Relaxed crystal structures

Cs3Au(CN)2 (P-3m1), relaxed in r2SCAN:
{"group": "P-3m1", "cell": {"a": 5.859, "c": 7.827}, "sites": [["Au", "1a", 0, 0, 0], ["Cs", "1b", 0, 0, 0.5], ["Cs", "2d", "1/3", "2/3", 0.1666], ["C", "2d", "1/3", "2/3", 0.7296], ["N", "2d", "1/3", "2/3", 0.5799]]}

Ba3C2Te2 (P-3m1), relaxed in r2SCAN:
{"group": "P-3m1", "cell": {"a": 4.773, "c": 12.436}, "sites": [["Ba", "1b", 0, 0, 0.5], ["Ba", "2d", "1/3", "2/3", 0.1586], ["Te", "2d", "1/3", "2/3", 0.6706], ["C", "2c", 0, 0, 0.0506]]}

Cs3Ag(CN)2 (P-3m1), relaxed in r2SCAN:
{"group": "P-3m1", "cell": {"a": 5.93, "c": 7.859}, "sites": [["Ag", "1a", 0, 0, 0], ["Cs", "1b", 0, 0, 0.5], ["Cs", "2d", "1/3", "2/3", 0.1727], ["C", "2d", "1/3", "2/3", 0.7328], ["N", "2d", "1/3", "2/3", 0.5836]]}

Cs3Na(CN)2 (P-3m1), relaxed in r2SCAN:
{"group": "P-3m1", "cell": {"a": 5.643, "c": 11.763}, "sites": [["Na", "1a", 0, 0, 0], ["Cs", "1b", 0, 0, 0.5], ["Cs", "2d", "1/3", "2/3", 0.2537], ["C", "2d", "1/3", "2/3", 0.6402], ["N", "2d", "1/3", "2/3", 0.5406]]}
